Relaxed structures: Pnma SrY2O4(001) on P31c Ge3N4(10-10)

3 cells of SrY2O4(001) on 2 of Ge3N4(10-10), with [110] along [1-213]; the film is strained by −0.5% and −4.4% in the plane and +1.5% along its normal. The learned potential PET-MAD placed the film on the substrate, for up to three pairs of terminations. DFT then relaxed up to 6 Å on each side of the interface, with the rest of the substrate held and the rest of the film rigid, and the same atoms of each slab alone.

The interface (72 Ge, 96 N, 96 O, 24 Sr and 48 Y atoms), relaxed in r2SCAN+rVV10:
336
Lattice="5.9356 8.2073 0 -5.9356 8.2073 0 0 0 60.48" pbc="T T F"
Ge -0.078 0.799 7.787
Ge -0.078 9.007 7.787
N -4.222 9.271 7.933
N 1.714 9.271 7.933
N 2.252 4.078 8.142
N 2.252 12.286 8.142
N 0.108 7.285 8.369
N -1.425 9.942 8.417
N 4.511 9.942 8.417
N 0.108 15.492 8.369
Ge -3.189 10.674 8.482
Ge 2.747 10.674 8.482
N -2.79 6.63 8.759
N 3.145 6.63 8.759
Ge -4.122 7.738 9.028
Ge 1.814 7.738 9.028
Ge -3.124 4.948 9.605
Ge 2.812 4.948 9.605
Ge -1.187 6.827 9.591
Ge 4.748 6.827 9.591
N -1.338 5.161 10.317
Ge -1.251 9.905 10.33
Ge 4.685 9.905 10.33
N -1.338 13.368 10.317
N -2.868 10.736 10.431
N 3.068 10.736 10.431
N 0.208 2.604 10.838
N -4.238 8.212 10.803
N -1.21 8.18 10.838
N 1.698 8.212 10.803
N 4.726 8.18 10.838
N 0.208 10.812 10.838
N 1.564 5.278 10.981
N 1.564 13.486 10.981
Ge -0.026 4.372 11.318
Ge -0.026 12.579 11.318
Ge -4.208 9.935 11.384
Ge 1.727 9.935 11.384
Ge -4.184 6.816 11.966
Ge 1.751 6.816 11.966
Ge -1.205 7.851 12.61
Ge 4.731 7.851 12.61
N -2.708 6.915 13.044
N 0.26 6.886 13.027
N 3.227 6.915 13.044
N 0.26 15.093 13.027
N -0.373 4.104 13.141
N -0.373 12.311 13.141
N -4.32 9.984 13.213
N 1.616 9.984 13.213
N -1.352 9.433 13.531
N 4.583 9.433 13.531
Ge -0.001 2.436 13.821
Ge -0.001 10.643 13.821
Ge -0.001 5.526 14.246
Ge -0.001 13.734 14.246
Ge -2.968 9.63 14.406
Ge 2.967 9.63 14.406
Ge -2.968 6.54 14.831
Ge 2.967 6.54 14.831
N 1.616 5.329 15.121
N 1.616 13.537 15.121
N -1.352 5.88 15.439
N -1.352 14.088 15.439
N -3.34 8.207 15.511
N 2.595 8.207 15.511
N 0.26 2.811 15.608
N -2.708 10.99 15.625
N 0.26 11.019 15.608
N 3.227 10.99 15.625
Ge 1.762 3.767 16.079
Ge 1.762 11.975 16.079
Ge -1.206 2.712 16.688
Ge -1.206 10.92 16.688
Ge -1.206 5.831 17.271
Ge -2.968 8.452 17.295
Ge 2.967 8.452 17.295
Ge -1.206 14.039 17.271
N -1.352 9.309 17.562
N 4.583 9.309 17.562
N -1.201 4.104 17.88
N 1.767 4.104 17.88
N -2.708 6.717 17.863
N 0.26 6.717 17.897
N 3.227 6.717 17.863
N -1.201 12.311 17.88
N 1.767 12.311 17.88
N 0.26 14.925 17.897
N -4.32 9.309 18.198
N 1.616 9.309 18.198
Ge -0.001 0.245 18.465
Ge -4.173 5.832 18.489
Ge 1.762 5.832 18.489
Ge -0.001 8.452 18.465
Ge 1.762 2.712 19.072
Ge 1.762 10.92 19.072
Ge -1.206 3.767 19.681
Ge -1.206 11.975 19.681
N 0.26 2.782 20.135
N 0.26 10.99 20.135
N -0.373 8.207 20.249
N 5.563 8.207 20.249
N -2.708 11.019 20.152
N 3.227 11.019 20.152
N 1.616 5.88 20.321
N 1.616 14.088 20.321
N -1.352 5.329 20.639
N -1.352 13.537 20.639
Ge -0.001 6.54 20.929
Ge -0.001 14.747 20.929
Ge -0.001 1.423 21.354
Ge -0.001 9.63 21.354
Ge -2.968 5.526 21.514
Ge 2.967 5.526 21.514
Ge -2.968 10.643 21.939
Ge 2.967 10.643 21.939
N -4.32 9.433 22.228
N 1.616 9.433 22.228
N -1.352 9.984 22.547
N 4.583 9.984 22.547
N 2.595 4.104 22.618
N 2.595 12.311 22.618
N -2.708 6.886 22.733
N 0.26 6.915 22.716
N 3.227 6.886 22.733
N 0.26 15.122 22.716
Ge 1.76 7.86 23.15
Ge -4.172 7.862 23.185
Ge -1.214 6.849 23.793
Ge 4.731 6.784 23.798
Ge -2.982 4.388 24.42
Ge 2.93 4.367 24.434
Ge 4.672 9.937 24.382
Ge -1.222 9.978 24.383
N -1.413 5.301 24.777
N -1.38 13.444 24.811
N 1.735 8.196 24.916
N 4.696 8.2 24.939
N -2.764 10.831 24.93
N -4.158 8.224 24.958
N -1.216 8.244 24.957
N 3.177 10.833 24.958
N 0.225 10.904 24.995
N 0.044 2.549 25.387
N 1.578 5.142 25.403
N 1.66 13.488 25.361
Ge -4.22 9.948 25.523
Ge 1.693 9.924 25.465
Ge 0.046 12.623 25.779
Ge -0.183 4.892 26.099
Ge 1.744 6.8 26.127
Ge -4.161 6.91 26.258
Ge 4.789 7.674 26.689
Ge -1.171 7.832 26.751
N 0.128 6.6 27.036
N 0.297 15.101 27.244
Ge -0.308 2.357 27.298
N 3.129 7.059 27.273
N 1.596 9.741 27.307
N -4.402 10.071 27.38
N -2.851 7.425 27.533
N -0.78 4.041 27.631
N -1.274 9.48 27.557
N 0.032 12.303 27.565
N 4.572 9.182 27.901
Ge 0.102 10.587 27.949
Ge 2.771 8.658 28.082
Ge -2.978 9.3 28.155
Sr 0.568 13.99 29.318
Y -0.841 5.193 29.671
O 2.468 8.132 29.749
O 0.415 10.426 29.729
O -2.879 9.877 29.881
O -1.487 13.206 30.002
O 1.153 4.707 30.17
O -0.859 7.3 30.19
Sr 4.63 8.845 30.583
Sr 2.424 11.509 30.585
O -3.136 5.656 30.718
O -1.022 3.034 30.843
Y 2.774 5.932 30.77
Y -1.249 11.331 30.899
Y 1.219 2.726 31.026
Y -2.838 7.801 30.979
Y 0.653 8.498 31.005
O -4.971 8.592 31.16
O 0.475 12.272 32.116
O 4.383 7.04 32.203
O 2.507 9.77 32.231
O -2.838 12.171 32.281
O 1.348 6.907 32.399
O -0.793 9.518 32.38
O 0.817 2.432 33.142
O -3.093 7.795 33.128
O -1.212 5.115 33.2
Y -1.386 2.948 33.493
Y -3.348 5.576 33.486
Y -5.348 8.345 33.467
Y -1.086 13.414 33.472
Y 2.883 7.938 33.646
Y 0.84 10.635 33.651
Sr 1.237 4.804 33.98
Sr -0.729 7.415 34.043
Sr -2.72 10.211 34.086
O 4.591 9.069 34.428
O 2.534 11.772 34.45
O 0.579 14.492 34.366
O 3.339 6.124 34.81
O -0.703 11.664 34.802
O 1.321 8.891 34.864
O -0.651 3.418 35.595
O -2.63 6.154 35.595
O -4.608 8.89 35.595
O 2.532 3.549 36.056
O 0.553 6.285 36.056
O -1.425 9.02 36.056
Sr 5.199 7.474 36.381
Sr 3.22 10.21 36.381
Sr 1.242 12.946 36.381
Y 0.837 2.403 36.872
Y -1.141 5.139 36.872
Y 2.558 5.645 36.907
Y -3.12 7.875 36.872
Y 0.579 8.381 36.907
Y -1.399 11.117 36.907
O 2.808 7.88 37.281
O 0.83 10.616 37.281
O -1.149 13.352 37.281
O -0.78 1.267 38.048
O -2.759 4.003 38.048
O -4.737 6.739 38.048
O 0.327 4.105 38.389
O -1.652 6.841 38.389
O -3.63 9.577 38.389
O 2.675 5.698 39.159
O 0.696 8.433 39.159
O -1.282 11.169 39.159
Y 2.925 7.932 39.532
Y 0.947 10.668 39.532
Y -1.032 13.404 39.532
Y -1.291 2.968 39.565
Y -3.269 5.704 39.565
Y -5.248 8.439 39.565
Sr 2.26 3.37 40.057
Sr 0.282 6.106 40.057
Sr -1.697 8.841 40.057
O 4.93 7.294 40.384
O 2.952 10.03 40.384
O 0.973 12.765 40.384
O 0.203 1.956 40.84
O -1.775 4.692 40.84
O -3.754 7.427 40.84
O 2.181 7.427 41.628
O 0.203 10.163 41.628
O -1.776 12.898 41.628
O 0.973 4.559 42.086
O -1.005 7.294 42.086
O -2.984 10.03 42.086
Sr 4.242 8.84 42.412
Sr 2.264 11.575 42.412
Sr 0.285 14.311 42.412
Y 0.947 2.463 42.939
Y -1.031 5.199 42.939
Y 2.667 5.705 42.903
Y -3.01 7.935 42.939
Y 0.688 8.441 42.903
Y -1.29 11.176 42.903
O -1.281 2.963 43.311
O -3.26 5.699 43.311
O -5.238 8.435 43.311
O 4.286 6.84 44.079
O 2.308 9.576 44.079
O 0.329 12.312 44.079
O 1.199 6.737 44.42
O -0.78 9.473 44.42
O -2.758 12.209 44.42
O 0.829 2.41 45.189
O -1.15 5.145 45.189
O -3.128 7.881 45.189
Y -1.4 2.911 45.562
Y -3.379 5.646 45.562
Y 2.816 7.876 45.596
Y -5.357 8.382 45.562
Y 0.837 10.611 45.596
Y -1.141 13.347 45.596
Sr 1.243 4.739 46.088
Sr -0.735 7.474 46.088
Sr -2.714 10.21 46.088
O 4.509 9.021 46.415
O 2.53 11.757 46.415
O 0.552 14.493 46.415
O 3.305 6.154 46.873
O 1.326 8.89 46.873
O -0.652 11.626 46.873
O -0.651 3.418 47.657
O -2.63 6.154 47.657
O -4.608 8.89 47.657
O 2.543 3.568 48.071
O 0.564 6.304 48.071
O -1.414 9.04 48.071
Sr 5.233 7.501 48.435
Sr 3.255 10.237 48.435
Sr 1.276 12.972 48.435
Y 0.847 2.413 48.936
Y -1.131 5.149 48.936
Y -3.11 7.885 48.936
Y 2.549 5.645 48.965
Y 0.571 8.38 48.965
Y -1.408 11.116 48.965
O 2.82 7.895 49.266
O 0.842 10.631 49.266
O -1.137 13.367 49.266
O -0.777 1.28 50.14
O -2.756 4.015 50.14
O -4.734 6.751 50.14
O 0.524 4.245 50.325
O -1.454 6.981 50.325
O -3.433 9.717 50.325
O 2.829 5.817 51.344
O 0.851 8.553 51.344
O -1.128 11.289 51.344
Y 3.239 8.146 51.411
Y 1.26 10.882 51.411
Y -0.718 13.617 51.411
Y -1.147 3.067 51.801
Y -3.125 5.803 51.801
Y -5.104 8.539 51.801
Sr 2.401 3.463 51.907
Sr 0.422 6.199 51.907
Sr -1.556 8.935 51.907
O 5.03 7.354 52.28
O 3.052 10.09 52.28
O 1.073 12.826 52.28
O 0.619 2.262 52.701
O -1.359 4.998 52.701
O -3.338 7.734 52.701

The strained slab of Pnma SrY2O4(001) alone (96 O, 24 Sr and 48 Y atoms), relaxed in r2SCAN+rVV10:
168
Lattice="5.9356 8.2073 0 -5.9356 8.2073 0 0 0 36" pbc="T T F"
O 2.581 7.719 6.543
O 0.603 10.455 6.544
O -1.376 13.19 6.543
O 1.071 4.609 6.959
O -0.908 7.345 6.959
O -2.886 10.081 6.959
Sr 4.358 8.917 7.335
Sr 2.38 11.653 7.335
Sr 0.401 14.389 7.335
Y 2.803 5.794 7.453
Y 0.824 8.53 7.454
Y -1.154 11.266 7.454
Y 1.253 2.661 7.812
Y -0.725 5.397 7.812
Y -2.704 8.133 7.812
O -1.142 3.07 7.891
O -3.12 5.806 7.891
O -5.099 8.541 7.891
O 4.461 6.961 8.9
O 2.483 9.697 8.901
O 0.505 12.433 8.901
O 1.205 6.745 9.101
O -0.773 9.482 9.102
O -2.751 12.217 9.101
O 0.841 2.42 9.956
O -1.138 5.155 9.956
O -3.116 7.891 9.956
Y -1.406 2.905 10.264
Y -3.385 5.64 10.263
Y 2.819 7.875 10.305
Y -5.363 8.376 10.264
Y 0.84 10.611 10.305
Y -1.138 13.347 10.305
Sr 1.273 4.756 10.809
Sr -0.705 7.492 10.809
Sr -2.683 10.228 10.809
O 4.52 9.036 11.143
O 2.542 11.771 11.144
O 0.563 14.507 11.144
O 3.31 6.15 11.581
O 1.332 8.886 11.581
O -0.647 11.622 11.581
O -0.654 3.416 12.36
O -2.633 6.152 12.36
O -4.611 8.888 12.36
O 2.529 3.547 12.821
O 0.55 6.283 12.821
O -1.428 9.018 12.821
Sr 5.196 7.472 13.146
Sr 3.217 10.208 13.146
Sr 1.239 12.944 13.146
Y 0.834 2.401 13.637
Y -1.144 5.137 13.637
Y -3.123 7.873 13.637
Y 2.555 5.644 13.672
Y 0.576 8.379 13.672
Y -1.402 11.115 13.672
O 2.805 7.878 14.046
O 0.827 10.614 14.046
O -1.152 13.35 14.046
O -0.783 1.266 14.813
O -2.762 4.001 14.813
O -4.74 6.737 14.813
O 0.324 4.103 15.154
O -1.655 6.839 15.154
O -3.633 9.575 15.154
O 2.672 5.696 15.924
O 0.693 8.431 15.924
O -1.285 11.167 15.924
Y -1.294 2.966 16.33
Y -3.272 5.702 16.33
Y 2.922 7.931 16.297
Y -5.251 8.437 16.33
Y 0.944 10.666 16.297
Y -1.035 13.402 16.297
Sr 2.257 3.368 16.822
Sr 0.279 6.104 16.822
Sr -1.7 8.84 16.822
O 4.927 7.292 17.149
O 2.949 10.028 17.149
O 0.97 12.763 17.149
O 0.2 1.954 17.605
O -1.778 4.69 17.605
O -3.757 7.425 17.605
O 2.178 7.425 18.393
O 0.2 10.161 18.393
O -1.779 12.896 18.393
O 0.97 4.557 18.851
O -1.008 7.292 18.851
O -2.987 10.028 18.851
Sr 4.239 8.838 19.177
Sr 2.261 11.573 19.177
Sr 0.282 14.309 19.177
Y 0.944 2.461 19.704
Y -1.034 5.197 19.704
Y 2.664 5.703 19.668
Y -3.013 7.933 19.704
Y 0.685 8.439 19.668
Y -1.293 11.175 19.668
O -1.284 2.961 20.075
O -3.263 5.697 20.075
O -5.242 8.433 20.075
O 4.283 6.838 20.844
O 2.305 9.574 20.844
O 0.326 12.31 20.844
O 1.196 6.735 21.185
O -0.783 9.471 21.185
O -2.761 12.207 21.185
O 0.826 2.408 21.954
O -1.153 5.144 21.954
O -3.131 7.879 21.954
Y -1.403 2.909 22.327
Y -3.382 5.644 22.327
Y -5.36 8.38 22.327
Y 2.813 7.874 22.361
Y 0.834 10.61 22.361
Y -1.144 13.345 22.361
Sr 1.24 4.737 22.853
Sr -0.738 7.472 22.853
Sr -2.717 10.208 22.853
O 4.506 9.019 23.18
O 2.527 11.755 23.18
O 0.549 14.491 23.18
O 3.302 6.152 23.638
O 1.323 8.888 23.638
O -0.655 11.624 23.638
O -0.654 3.416 24.422
O -2.633 6.152 24.422
O -4.611 8.888 24.422
O 2.54 3.566 24.836
O 0.561 6.302 24.836
O -1.417 9.038 24.836
Sr 5.23 7.499 25.2
Sr 3.252 10.235 25.2
Sr 1.273 12.97 25.2
Y 0.844 2.411 25.701
Y -1.134 5.147 25.701
Y 2.546 5.643 25.73
Y -3.113 7.883 25.701
Y 0.568 8.379 25.73
Y -1.411 11.114 25.73
O 2.817 7.893 26.031
O 0.839 10.629 26.031
O -1.14 13.365 26.031
O -0.78 1.278 26.905
O -2.759 4.013 26.905
O -4.737 6.749 26.905
O 0.521 4.243 27.09
O -1.458 6.979 27.09
O -3.436 9.715 27.09
O 2.826 5.815 28.109
O 0.848 8.551 28.109
O -1.131 11.287 28.109
Y 3.236 8.144 28.176
Y 1.257 10.88 28.176
Y -0.721 13.616 28.176
Y -1.15 3.066 28.566
Y -3.128 5.801 28.566
Y -5.107 8.537 28.566
Sr 2.397 3.462 28.672
Sr 0.419 6.197 28.672
Sr -1.56 8.933 28.672
O 5.027 7.352 29.046
O 3.049 10.088 29.046
O 1.07 12.824 29.046
O 0.616 2.26 29.466
O -1.362 4.996 29.466
O -3.341 7.732 29.466
